Relaxed structures from a DFT study of Ni on Si's site at the C core of the basal 30° Shockley partial in SiC (P63mc)

They can include metastable forms and reference structures, such as a clean host or a free molecule. Learned potentials proposed many of the starting structures, and made any amorphous part.

The defect in the dipole's cell (C448NiSi447), relaxed in r2SCAN:
896
Lattice="19.1785 -20.1684 -0.681 18.2296 20.1684 0.7312 0 0 12.3107" pbc="T T T"
Si 20.816 -2.199 0.131
C 15.387 -0.33 0.079
C 17.271 -17.957 0.195
Si 20.838 -17.332 0.202
C 20.896 -5.353 0.241
Si 19.104 -4.728 0.226
C 19.05 -2.833 0.154
C 24.431 -2.8 0.184
Si 15.486 -2.218 0.184
Si 26.208 -2.137 0.197
C 15.553 -15.435 0.287
C 20.888 -15.441 0.255
Si 19.114 -14.809 0.263
C 19.141 -12.913 0.292
C 24.501 -12.927 0.321
Si 15.585 -12.288 0.324
Si 20.925 -12.289 0.294
C 15.592 -10.403 0.323
C 20.932 -10.397 0.304
Si 17.369 -9.772 0.301
Si 22.714 -9.762 0.326
C 12.033 -7.892 0.35
C 17.361 -7.879 0.282
C 22.706 -7.861 0.319
Si 15.581 -7.26 0.294
Si 20.918 -7.244 0.284
C 15.56 -5.374 0.265
Si 13.779 -4.754 0.302
Si 24.473 -4.696 0.279
C 13.735 -2.86 0.261
Si 10.226 -2.305 0.294
C 13.806 -12.904 0.363
C 10.257 -10.391 0.423
C 26.288 -10.404 0.389
Si 12.037 -9.775 0.372
Si 10.253 -7.286 0.409
Si 26.285 -7.212 0.395
C 10.248 -5.413 0.409
C 26.28 -5.299 0.36
Si 28.071 -9.769 0.456
C 28.067 -7.856 0.48
Si 8.477 -4.788 0.491
Si 29.896 -4.699 0.546
C 8.479 -2.907 0.525
C 31.674 -5.351 0.599
C 29.941 -2.802 0.605
Ni 8.749 0.197 0.62
C 3.227 -2.842 0.668
Si 5.007 -2.215 0.65
Si 31.755 -2.192 0.692
C 5.088 -0.322 0.762
C 31.881 -0.297 0.839
Si 3.335 0.315 0.784
Si 35.423 0.321 0.841
Si 30.143 0.344 0.912
C 3.429 2.204 0.884
C 30.203 2.242 1.026
Si 7.052 2.775 0.973
Si 33.741 2.845 0.963
C 7.089 4.683 1.013
Si 5.303 5.337 0.975
Si 7.111 7.859 1.048
C 8.838 2.13 1.078
Si 28.48 2.971 1.142
Si 10.693 5.289 1.135
Si 32.018 5.374 1.069
C 10.688 7.207 1.132
C 28.491 4.827 1.162
Si 26.71 5.42 1.239
C 26.708 7.297 1.23
Si 12.471 7.85 1.211
Si 28.488 7.904 1.17
C 12.464 9.752 1.22
Si 24.927 10.399 1.224
C 24.929 12.28 1.218
C 24.998 2.252 1.315
C 12.494 4.682 1.265
C 23.182 4.753 1.321
Si 16.076 5.349 1.33
Si 21.404 5.373 1.342
C 16.052 7.246 1.286
C 21.384 7.265 1.309
Si 17.828 7.876 1.306
Si 23.154 7.897 1.283
C 17.818 9.765 1.293
C 23.15 9.776 1.264
Si 14.248 10.389 1.264
Si 19.597 10.399 1.292
C 14.253 12.29 1.284
C 19.604 12.293 1.299
Si 12.473 12.922 1.251
Si 17.828 12.915 1.309
Si 23.16 12.91 1.268
C 17.854 14.805 1.341
C 23.177 14.794 1.299
Si 16.082 15.438 1.341
Si 21.413 15.433 1.337
Si 25.072 0.352 1.436
C 14.334 2.19 1.422
C 19.704 2.216 1.427
Si 12.517 2.786 1.361
Si 17.916 2.837 1.426
Si 23.223 2.865 1.371
C 17.864 4.726 1.359
C 16.135 17.334 1.403
Si 17.925 17.964 1.42
C 23.341 -0.297 1.525
Si 19.804 0.321 1.532
C 18.006 19.859 1.5
C 18.055 -0.321 1.57
Si 14.434 0.299 1.586
C 19.932 -17.958 1.726
Si 18.168 -17.328 1.743
C 16.39 -2.845 1.723
C 21.729 -2.822 1.693
Si 18.147 -2.21 1.68
Si 23.5 -2.181 1.688
C 12.627 -0.349 1.667
C 18.216 -15.439 1.796
Si 16.447 -14.805 1.825
Si 21.79 -14.811 1.804
C 21.817 -12.913 1.832
Si 18.252 -12.289 1.835
C 18.26 -10.401 1.839
Si 20.038 -9.767 1.839
C 14.693 -7.879 1.842
C 20.03 -7.871 1.824
Si 18.247 -7.252 1.814
C 18.224 -5.364 1.776
C 23.581 -5.334 1.82
Si 16.439 -4.738 1.786
Si 21.781 -4.718 1.774
C 27.207 -2.721 1.817
Si 12.816 -2.23 1.788
C 16.471 -12.913 1.854
Si 12.924 -12.275 1.912
Si 23.605 -12.292 1.856
C 12.927 -10.397 1.903
C 23.609 -10.395 1.872
Si 14.702 -9.771 1.864
Si 25.393 -9.76 1.918
C 25.387 -7.848 1.923
Si 12.911 -7.264 1.876
Si 23.597 -7.23 1.863
C 12.89 -5.375 1.856
Si 11.108 -4.749 1.928
Si 27.191 -4.654 1.905
C 11.052 -2.814 1.92
Si 9.364 -9.774 1.97
C 9.362 -7.898 1.954
Si 7.589 -7.276 2.017
Si 28.966 -7.224 2.037
C 7.597 -5.4 2.039
C 28.976 -5.318 2.053
Si 5.843 -4.741 2.102
Si 7.671 -2.212 2.102
Si 29.052 -2.16 2.146
Si 32.582 -4.722 2.162
C 5.883 -2.841 2.163
C 32.634 -2.825 2.23
Si 2.351 -2.206 2.218
Si 34.433 -2.201 2.269
C 2.424 -0.311 2.299
C 7.785 -0.297 2.258
Si 0.67 0.32 2.321
Si 6.013 0.313 2.306
Si 27.635 0.549 2.348
C 34.523 -0.306 2.369
Si 32.764 0.329 2.404
Si 4.336 2.83 2.445
C 29.275 -0.293 2.456
C 6.108 2.193 2.473
C 32.846 2.219 2.498
C 4.389 4.721 2.498
Si 31.093 2.861 2.567
C 9.791 4.655 2.647
C 31.126 4.75 2.614
Si 7.999 5.312 2.573
C 8.007 7.224 2.594
C 27.62 2.368 2.705
Si 9.778 2.736 2.664
Si 29.37 5.418 2.693
C 29.377 7.295 2.701
Si 9.792 7.849 2.661
C 9.787 9.755 2.685
Si 11.569 10.392 2.75
Si 25.851 2.917 2.824
C 25.827 4.791 2.797
Si 13.393 5.329 2.805
Si 24.054 5.397 2.844
C 13.374 7.231 2.765
C 24.043 7.282 2.82
Si 15.154 7.866 2.814
Si 20.493 7.885 2.846
Si 25.818 7.903 2.775
C 15.144 9.759 2.809
C 20.486 9.771 2.829
C 25.815 9.777 2.755
Si 16.926 10.394 2.83
Si 22.262 10.403 2.808
C 11.57 12.3 2.775
C 16.932 12.291 2.843
C 22.268 12.292 2.808
Si 15.153 12.915 2.832
Si 20.496 12.916 2.838
C 11.606 2.142 2.907
C 22.355 2.23 2.929
Si 15.236 2.824 2.95
C 15.189 4.713 2.869
C 20.526 4.736 2.893
Si 18.745 5.361 2.89
C 18.721 7.255 2.851
C 15.179 14.808 2.864
C 20.518 14.803 2.87
Si 18.751 15.437 2.889
C 18.798 17.331 2.948
C 26.054 -0.247 2.99
Si 22.444 0.335 3.045
C 17.035 2.206 2.974
Si 20.576 2.847 2.951
C 15.392 -0.334 3.118
C 20.697 -0.311 3.09
Si 17.142 0.311 3.081
C 19.048 -2.833 3.234
Si 15.485 -2.222 3.247
Si 20.813 -2.199 3.21
C 17.271 -17.956 3.273
Si 20.833 -17.33 3.279
C 20.886 -15.439 3.332
Si 19.112 -14.808 3.341
C 15.56 -5.375 3.339
C 20.895 -5.353 3.32
Si 19.103 -4.728 3.304
C 13.735 -2.864 3.314
C 24.448 -2.787 3.261
Si 26.236 -2.118 3.281
Si 11.776 0.26 3.285
C 15.553 -15.434 3.364
C 13.807 -12.904 3.44
C 19.14 -12.912 3.37
C 24.498 -12.92 3.398
Si 15.585 -12.288 3.4
Si 20.925 -12.288 3.372
C 15.592 -10.403 3.397
C 20.931 -10.397 3.382
Si 12.036 -9.774 3.447
Si 17.369 -9.772 3.378
Si 22.713 -9.763 3.404
C 12.032 -7.891 3.427
C 17.361 -7.878 3.358
C 22.705 -7.862 3.397
Si 15.581 -7.26 3.371
Si 20.917 -7.244 3.362
C 26.282 -5.299 3.436
Si 13.78 -4.756 3.373
Si 24.479 -4.689 3.356
C 10.256 -10.39 3.501
C 26.288 -10.402 3.467
Si 28.071 -9.768 3.533
Si 10.251 -7.283 3.476
Si 26.285 -7.211 3.471
C 10.245 -5.409 3.478
C 28.067 -7.855 3.557
Si 8.474 -4.779 3.572
Si 29.894 -4.7 3.628
C 8.47 -2.899 3.63
Si 10.223 -2.302 3.58
C 31.673 -5.35 3.677
C 3.222 -2.842 3.74
C 29.937 -2.803 3.696
Si 5 -2.212 3.722
Si 31.75 -2.187 3.777
C 5.068 -0.319 3.812
Si 3.322 0.317 3.847
C 31.862 -0.293 3.935
Si 8.585 0.287 3.861
Si 35.425 0.321 3.919
Si 30.103 0.352 4.007
C 3.422 2.207 3.961
Si 7.032 2.812 4.045
Si 33.741 2.846 4.041
C 8.812 2.154 4.126
C 30.206 2.24 4.11
C 7.08 4.702 4.09
Si 5.297 5.348 4.053
Si 32.019 5.374 4.146
Si 7.111 7.862 4.126
C 10.208 -0.497 4.16
Si 28.475 2.927 4.229
C 28.486 4.802 4.244
Si 10.701 5.303 4.213
C 10.691 7.216 4.21
Si 28.487 7.906 4.248
C 12.504 4.691 4.337
Si 26.712 5.415 4.318
C 26.71 7.294 4.307
Si 12.474 7.854 4.289
C 12.465 9.754 4.298
C 23.15 9.777 4.341
Si 14.249 10.39 4.342
Si 24.926 10.4 4.301
C 24.929 12.282 4.294
Si 12.473 12.923 4.329
Si 23.159 12.912 4.341
C 24.997 2.261 4.389
Si 12.539 2.798 4.431
Si 23.223 2.866 4.446
C 17.863 4.725 4.437
C 23.181 4.754 4.398
Si 16.075 5.348 4.407
Si 21.404 5.373 4.419
C 16.051 7.245 4.364
C 21.384 7.265 4.387
Si 17.827 7.876 4.383
Si 23.154 7.897 4.36
C 17.818 9.765 4.371
Si 19.597 10.399 4.37
C 14.254 12.291 4.362
C 19.604 12.293 4.377
Si 17.828 12.915 4.387
C 17.854 14.805 4.419
C 23.176 14.797 4.369
Si 16.083 15.438 4.418
Si 21.411 15.434 4.412
Si 25.112 0.369 4.497
C 14.358 2.192 4.495
C 19.702 2.215 4.505
Si 17.914 2.835 4.504
C 16.135 17.334 4.48
Si 17.925 17.964 4.498
C 18.037 -0.32 4.648
C 23.361 -0.289 4.586
Si 19.794 0.32 4.61
C 18.005 19.86 4.579
C 12.843 -0.365 4.734
Si 14.533 0.298 4.653
C 19.932 -17.959 4.805
Si 18.167 -17.329 4.821
C 16.38 -2.842 4.8
C 21.732 -2.819 4.767
Si 18.14 -2.209 4.757
Si 23.505 -2.174 4.76
C 18.215 -15.439 4.875
Si 16.446 -14.805 4.903
Si 21.788 -14.809 4.882
C 16.47 -12.912 4.932
C 21.817 -12.912 4.91
Si 18.251 -12.289 4.913
Si 23.605 -12.292 4.935
C 18.259 -10.401 4.917
Si 14.707 -9.777 4.942
Si 20.038 -9.767 4.917
C 14.705 -7.893 4.92
C 20.029 -7.871 4.902
Si 18.245 -7.252 4.892
Si 23.597 -7.23 4.939
C 12.926 -5.418 4.933
C 18.221 -5.363 4.854
C 23.582 -5.334 4.894
Si 16.435 -4.737 4.863
Si 21.783 -4.716 4.85
C 27.198 -2.731 4.898
Si 12.871 -2.26 4.865
Si 12.924 -12.275 4.989
C 12.929 -10.397 4.98
C 23.61 -10.395 4.951
Si 9.365 -9.771 5.047
Si 25.394 -9.759 4.996
C 9.364 -7.891 5.031
C 25.388 -7.847 5.001
Si 12.93 -7.286 4.954
Si 11.153 -4.836 5.003
Si 27.189 -4.658 4.984
C 11.165 -3.006 4.996
Si 7.588 -7.276 5.093
Si 28.965 -7.226 5.115
C 7.591 -5.401 5.114
C 28.973 -5.322 5.132
Si 5.829 -4.752 5.179
Si 32.584 -4.724 5.239
C 5.844 -2.865 5.242
Si 7.602 -2.242 5.192
Si 29.023 -2.148 5.225
C 32.639 -2.828 5.306
Si 2.355 -2.207 5.297
Si 34.436 -2.201 5.346
C 7.611 -0.352 5.309
C 2.434 -0.311 5.381
C 34.531 -0.306 5.445
Si 0.674 0.319 5.401
Si 5.926 0.307 5.383
C 29.163 -0.263 5.517
Si 32.776 0.33 5.474
C 6.098 2.193 5.543
Si 4.331 2.835 5.522
C 32.85 2.22 5.575
Si 31.097 2.863 5.641
C 4.387 4.723 5.575
Si 8.003 5.314 5.649
Si 9.8 2.747 5.708
C 9.798 4.659 5.719
C 31.127 4.751 5.691
C 8.008 7.225 5.671
Si 9.793 7.851 5.74
C 27.591 2.372 5.778
Si 29.372 5.42 5.762
C 13.374 7.23 5.845
C 29.378 7.296 5.775
C 9.787 9.756 5.763
C 25.816 9.779 5.832
Si 11.57 10.393 5.828
C 10.245 -0.515 5.896
Si 25.837 2.928 5.899
C 25.821 4.797 5.876
Si 13.394 5.328 5.886
Si 24.051 5.4 5.921
C 18.721 7.255 5.929
C 24.042 7.284 5.897
Si 15.154 7.866 5.892
Si 20.494 7.885 5.923
Si 25.818 7.904 5.851
C 15.144 9.759 5.887
C 20.486 9.771 5.907
Si 16.926 10.394 5.908
Si 22.263 10.404 5.885
C 11.57 12.3 5.853
C 16.933 12.291 5.921
C 22.269 12.293 5.885
Si 15.154 12.915 5.91
Si 20.497 12.916 5.915
C 15.18 14.807 5.942
C 20.519 14.804 5.947
C 25.947 -0.285 6.046
C 11.639 2.156 5.96
C 22.359 2.23 6.006
Si 15.237 2.823 6.03
Si 20.577 2.847 6.029
C 15.189 4.713 5.951
C 20.527 4.736 5.97
Si 18.745 5.36 5.968
Si 18.751 15.437 5.967
C 18.8 17.332 6.026
Si 22.455 0.335 6.112
Si 27.59 0.553 6.142
C 17.036 2.206 6.056
C 15.396 -0.33 6.231
C 20.704 -0.311 6.163
Si 11.87 0.265 6.189
Si 17.145 0.312 6.18
C 19.049 -2.833 6.308
C 24.431 -2.8 6.34
Si 15.491 -2.219 6.337
Si 20.815 -2.199 6.285
C 17.271 -17.957 6.352
Si 20.836 -17.332 6.358
C 15.553 -15.435 6.442
C 20.887 -15.441 6.41
Si 19.114 -14.809 6.419
C 19.141 -12.913 6.448
C 17.362 -7.879 6.437
Si 15.583 -7.262 6.449
Si 20.918 -7.244 6.439
C 15.563 -5.376 6.42
C 20.896 -5.353 6.396
Si 19.104 -4.728 6.381
Si 24.473 -4.696 6.434
C 13.744 -2.865 6.413
Si 26.208 -2.137 6.352
C 13.806 -12.904 6.518
C 24.502 -12.926 6.475
Si 15.585 -12.289 6.48
Si 20.925 -12.289 6.45
C 15.593 -10.404 6.478
C 20.932 -10.397 6.46
C 26.288 -10.403 6.545
Si 12.037 -9.776 6.527
Si 17.369 -9.772 6.457
Si 22.714 -9.762 6.482
C 12.034 -7.894 6.505
C 22.706 -7.861 6.475
C 26.28 -5.299 6.516
Si 13.783 -4.758 6.455
Si 10.251 -2.322 6.473
C 10.257 -10.392 6.577
Si 28.071 -9.769 6.612
C 28.067 -7.856 6.636
Si 10.253 -7.289 6.563
Si 26.285 -7.212 6.551
C 10.25 -5.419 6.561
Si 8.48 -4.787 6.64
Si 29.896 -4.699 6.701
C 8.489 -2.91 6.676
Si 8.667 0.248 6.747
C 31.674 -5.351 6.755
C 3.221 -2.844 6.823
C 29.941 -2.802 6.761
Si 4.999 -2.22 6.806
Si 31.755 -2.192 6.848
C 5.071 -0.326 6.916
Si 3.326 0.314 6.942
C 31.881 -0.297 6.995
Si 35.424 0.321 6.999
C 3.425 2.204 7.04
Si 30.143 0.344 7.067
Si 7.052 2.788 7.108
Si 33.741 2.845 7.119
Si 5.304 5.339 7.128
C 8.851 2.115 7.162
C 30.203 2.242 7.181
C 7.091 4.686 7.163
Si 32.018 5.374 7.225
Si 7.112 7.861 7.204
Si 28.48 2.971 7.297
C 28.491 4.827 7.318
Si 10.699 5.299 7.291
C 10.69 7.213 7.289
Si 28.488 7.904 7.325
C 12.498 4.685 7.419
Si 26.71 5.42 7.395
C 16.052 7.246 7.442
C 26.708 7.297 7.385
Si 12.472 7.853 7.368
Si 23.153 7.897 7.438
C 12.465 9.754 7.376
C 17.818 9.765 7.449
C 23.149 9.776 7.419
Si 14.249 10.39 7.42
Si 19.597 10.399 7.447
Si 24.926 10.398 7.378
C 14.254 12.291 7.439
C 24.929 12.28 7.371
Si 12.473 12.923 7.406
Si 23.159 12.909 7.421
C 24.997 2.252 7.47
Si 12.527 2.788 7.509
Si 23.222 2.865 7.526
C 17.864 4.726 7.515
C 23.181 4.753 7.477
Si 16.076 5.35 7.486
Si 21.403 5.372 7.498
C 21.383 7.264 7.464
Si 17.828 7.876 7.461
C 19.604 12.293 7.454
Si 17.828 12.915 7.465
C 17.854 14.805 7.496
C 23.175 14.792 7.451
Si 16.083 15.438 7.496
Si 21.411 15.432 7.492
Si 25.072 0.352 7.592
C 14.343 2.189 7.577
C 19.705 2.216 7.583
Si 17.917 2.837 7.582
C 16.135 17.334 7.559
Si 17.925 17.964 7.577
C 18.056 -0.321 7.726
C 23.341 -0.297 7.68
Si 14.457 0.297 7.743
Si 19.804 0.321 7.688
C 18.007 19.859 7.66
C 21.728 -2.822 7.848
Si 18.148 -2.21 7.836
Si 23.5 -2.181 7.843
C 12.677 -0.356 7.824
C 19.935 -17.96 7.884
Si 18.17 -17.33 7.9
C 18.225 -5.364 7.932
Si 16.44 -4.739 7.941
Si 21.781 -4.717 7.929
C 16.392 -2.846 7.879
Si 12.833 -2.24 7.942
C 18.217 -15.44 7.952
Si 16.447 -14.806 7.981
Si 21.794 -14.816 7.958
C 16.472 -12.913 8.01
C 21.819 -12.916 7.987
Si 18.252 -12.29 7.991
Si 23.607 -12.295 8.012
C 18.26 -10.402 7.995
C 23.61 -10.397 8.028
Si 14.703 -9.773 8.019
Si 20.039 -9.768 7.995
C 14.696 -7.883 7.998
C 20.03 -7.872 7.98
Si 12.916 -7.27 8.031
Si 18.247 -7.253 7.97
Si 23.597 -7.23 8.018
C 12.899 -5.385 8.011
C 23.581 -5.334 7.975
C 27.207 -2.721 7.972
Si 12.924 -12.276 8.067
C 12.928 -10.399 8.058
Si 9.365 -9.777 8.125
Si 25.394 -9.761 8.074
C 9.363 -7.902 8.109
C 25.387 -7.848 8.079
Si 11.119 -4.77 8.08
Si 27.191 -4.655 8.061
C 11.079 -2.853 8.071
Si 7.59 -7.281 8.169
Si 28.966 -7.224 8.193
C 7.598 -5.408 8.188
C 28.976 -5.318 8.209
Si 5.84 -4.753 8.255
Si 32.582 -4.723 8.318
C 5.878 -2.86 8.315
Si 7.666 -2.263 8.257
Si 29.052 -2.16 8.301
C 7.821 -0.372 8.331
C 32.634 -2.825 8.386
Si 2.353 -2.208 8.376
Si 34.434 -2.201 8.425
Si 6.035 0.285 8.439
C 2.433 -0.313 8.464
C 34.523 -0.306 8.525
Si 0.675 0.319 8.482
Si 27.635 0.549 8.503
C 29.274 -0.293 8.611
Si 32.764 0.329 8.56
C 6.13 2.173 8.614
Si 4.349 2.819 8.596
C 32.846 2.219 8.653
Si 31.093 2.861 8.722
C 4.396 4.712 8.651
Si 8.001 5.306 8.727
C 8.008 7.219 8.748
Si 9.785 2.725 8.786
C 9.792 4.642 8.793
C 31.126 4.75 8.77
Si 29.37 5.418 8.849
Si 9.792 7.846 8.818
C 9.787 9.753 8.841
C 27.62 2.368 8.86
C 13.374 7.23 8.922
C 29.377 7.295 8.856
Si 25.817 7.903 8.93
C 25.815 9.776 8.91
Si 11.569 10.391 8.905
C 11.57 12.299 8.931
C 11.613 2.134 9.047
Si 25.851 2.917 8.98
C 15.189 4.713 9.026
C 20.526 4.736 9.049
C 25.827 4.791 8.952
Si 13.393 5.328 8.961
Si 18.744 5.361 9.046
Si 24.054 5.397 8.999
C 18.721 7.255 9.007
C 24.043 7.282 8.975
Si 15.153 7.865 8.97
Si 20.493 7.884 9.001
C 15.144 9.758 8.965
C 20.486 9.77 8.984
Si 16.925 10.394 8.986
Si 22.262 10.402 8.963
C 16.932 12.291 8.999
C 22.269 12.29 8.963
Si 15.153 12.915 8.988
Si 20.496 12.915 8.994
C 15.179 14.808 9.02
C 20.519 14.802 9.026
Si 18.751 15.436 9.045
C 26.054 -0.247 9.145
C 17.036 2.206 9.131
C 22.355 2.23 9.085
Si 15.237 2.823 9.106
Si 20.576 2.847 9.107
C 18.799 17.331 9.105
C 20.697 -0.311 9.246
Si 17.146 0.311 9.242
Si 22.444 0.335 9.201
C 15.398 -0.334 9.282
C 17.272 -17.957 9.428
Si 20.843 -17.335 9.435
C 19.048 -2.833 9.39
C 24.447 -2.787 9.416
Si 15.49 -2.222 9.405
Si 20.813 -2.199 9.366
Si 26.236 -2.118 9.436
Si 11.807 0.248 9.405
C 15.554 -15.435 9.519
C 20.891 -15.444 9.488
Si 19.116 -14.81 9.496
C 19.142 -12.914 9.525
Si 20.926 -12.291 9.527
C 20.932 -10.399 9.537
Si 17.369 -9.772 9.534
C 17.362 -7.879 9.514
Si 15.583 -7.262 9.527
Si 20.917 -7.244 9.517
C 15.563 -5.376 9.495
C 20.895 -5.353 9.475
Si 13.783 -4.76 9.529
Si 19.103 -4.729 9.46
Si 24.479 -4.69 9.511
C 13.742 -2.868 9.474
C 13.807 -12.904 9.596
C 24.501 -12.926 9.553
Si 15.586 -12.289 9.556
C 15.593 -10.405 9.553
C 26.288 -10.405 9.623
Si 12.038 -9.777 9.603
Si 22.714 -9.764 9.56
C 12.035 -7.896 9.582
C 22.705 -7.862 9.552
Si 10.255 -7.293 9.632
Si 26.285 -7.212 9.627
C 10.253 -5.424 9.633
C 26.282 -5.3 9.591
C 10.257 -10.391 9.656
Si 28.071 -9.77 9.689
C 28.067 -7.856 9.713
Si 8.48 -4.805 9.724
Si 10.239 -2.342 9.696
C 31.673 -5.351 9.833
Si 29.894 -4.7 9.784
C 8.485 -2.94 9.773
C 3.228 -2.843 9.896
C 29.937 -2.804 9.851
Si 5.011 -2.224 9.877
Si 31.749 -2.188 9.932
C 5.121 -0.33 9.973
Si 8.62 0.245 9.956
Si 3.351 0.311 10.009
C 31.861 -0.294 10.091
Si 35.426 0.321 10.075
C 3.438 2.2 10.116
C 10.245 -0.535 10.196
Si 30.103 0.352 10.162
C 8.821 2.119 10.249
Si 7.047 2.793 10.193
Si 33.741 2.845 10.196
C 7.086 4.688 10.243
Si 5.303 5.339 10.207
C 30.205 2.24 10.265
Si 32.019 5.374 10.302
Si 7.112 7.857 10.282
Si 28.475 2.927 10.384
C 28.486 4.802 10.399
Si 10.693 5.282 10.369
C 10.687 7.202 10.367
Si 12.47 7.848 10.446
Si 28.487 7.905 10.403
C 24.93 12.28 10.449
C 24.997 2.261 10.544
C 12.499 4.684 10.492
Si 26.712 5.415 10.473
C 16.051 7.244 10.52
C 21.384 7.265 10.542
C 26.709 7.294 10.463
Si 17.827 7.876 10.539
Si 23.154 7.897 10.516
C 12.463 9.75 10.453
C 17.818 9.765 10.527
C 23.15 9.776 10.496
Si 14.248 10.388 10.497
Si 19.597 10.399 10.525
Si 24.927 10.399 10.456
C 14.253 12.29 10.517
C 19.604 12.293 10.532
Si 12.472 12.922 10.484
Si 17.828 12.915 10.543
Si 23.16 12.908 10.497
C 23.176 14.79 10.525
Si 12.532 2.793 10.581
Si 23.223 2.866 10.601
C 17.863 4.725 10.593
C 23.181 4.754 10.554
Si 16.074 5.348 10.564
Si 21.404 5.373 10.575
C 17.855 14.805 10.575
Si 16.083 15.438 10.574
Si 21.413 15.432 10.567
C 16.136 17.333 10.636
C 23.362 -0.289 10.741
Si 25.112 0.37 10.652
C 14.353 2.191 10.651
C 19.702 2.215 10.662
Si 17.913 2.835 10.661
Si 17.926 17.964 10.654
C 18.007 19.859 10.736
C 18.038 -0.32 10.808
Si 14.528 0.299 10.814
Si 19.794 0.32 10.768
C 21.733 -2.82 10.923
Si 18.141 -2.209 10.915
Si 23.505 -2.174 10.916
C 12.832 -0.365 10.889
C 19.937 -17.961 10.959
Si 18.17 -17.33 10.976
C 18.217 -15.44 11.029
Si 21.793 -14.814 11.037
Si 18.245 -7.252 11.048
C 18.221 -5.363 11.01
C 23.582 -5.335 11.049
Si 16.435 -4.737 11.02
Si 21.783 -4.716 11.006
C 16.38 -2.842 10.959
Si 12.868 -2.261 11.019
Si 16.447 -14.806 11.058
C 16.471 -12.912 11.088
C 21.819 -12.915 11.066
Si 12.925 -12.275 11.144
Si 18.252 -12.29 11.069
Si 23.607 -12.295 11.09
C 12.929 -10.397 11.136
C 18.259 -10.402 11.073
C 23.61 -10.397 11.106
Si 14.707 -9.778 11.097
Si 20.038 -9.768 11.072
C 14.705 -7.894 11.075
C 20.029 -7.871 11.058
Si 12.93 -7.287 11.11
Si 23.598 -7.23 11.094
C 12.927 -5.419 11.09
Si 27.189 -4.658 11.139
C 11.164 -3.01 11.147
C 27.198 -2.731 11.053
Si 9.366 -9.772 11.204
Si 25.394 -9.76 11.151
C 9.366 -7.893 11.188
C 25.388 -7.848 11.156
Si 11.153 -4.84 11.16
Si 7.589 -7.28 11.251
Si 28.965 -7.226 11.27
C 7.593 -5.408 11.272
C 28.973 -5.322 11.287
Si 5.83 -4.76 11.335
Si 7.621 -2.282 11.323
Si 32.584 -4.724 11.394
C 5.85 -2.874 11.396
Si 29.023 -2.148 11.38
C 7.676 -0.412 11.392
C 32.638 -2.828 11.461
Si 2.36 -2.208 11.452
Si 34.436 -2.201 11.501
C 2.446 -0.313 11.534
C 34.529 -0.306 11.599
Si 0.681 0.318 11.554
Si 5.991 0.305 11.569
Si 32.775 0.33 11.629
C 29.162 -0.263 11.672
C 6.122 2.184 11.704
C 32.85 2.22 11.73
Si 4.346 2.826 11.679
C 4.393 4.716 11.73
C 10.203 -0.521 11.838
Si 31.097 2.863 11.796
C 31.127 4.751 11.846
Si 8.001 5.3 11.807
C 8.008 7.216 11.827
C 27.591 2.372 11.934
Si 9.782 2.679 11.868
C 9.787 4.625 11.881
Si 29.372 5.42 11.918
C 29.378 7.296 11.931
Si 9.791 7.845 11.895
C 9.787 9.752 11.918
C 25.822 4.797 12.032
Si 13.39 5.323 12.042
C 13.373 7.226 12
Si 15.152 7.864 12.047
Si 25.818 7.904 12.007
C 15.143 9.757 12.042
C 25.816 9.779 11.988
Si 11.569 10.39 11.983
Si 22.263 10.403 12.041
C 11.569 12.299 12.008
C 22.27 12.293 12.042
C 11.63 2.154 12.115
Si 25.837 2.928 12.054
C 15.187 4.712 12.106
C 20.528 4.736 12.126
Si 18.745 5.361 12.123
Si 24.051 5.4 12.077
C 18.721 7.255 12.084
C 24.042 7.284 12.053
Si 20.494 7.885 12.079
C 20.486 9.771 12.062
Si 16.925 10.394 12.063
C 16.932 12.29 12.076
Si 15.153 12.914 12.066
Si 20.497 12.916 12.071
C 15.18 14.806 12.097
C 20.521 14.804 12.103
Si 18.753 15.437 12.122
C 25.947 -0.285 12.201
C 17.031 2.206 12.212
C 22.359 2.23 12.162
Si 15.231 2.823 12.187
Si 20.577 2.847 12.184
C 18.803 17.332 12.182
C 20.705 -0.311 12.319
Si 11.827 0.277 12.328
Si 17.14 0.311 12.338
Si 22.456 0.335 12.268
Si 27.59 0.553 12.297
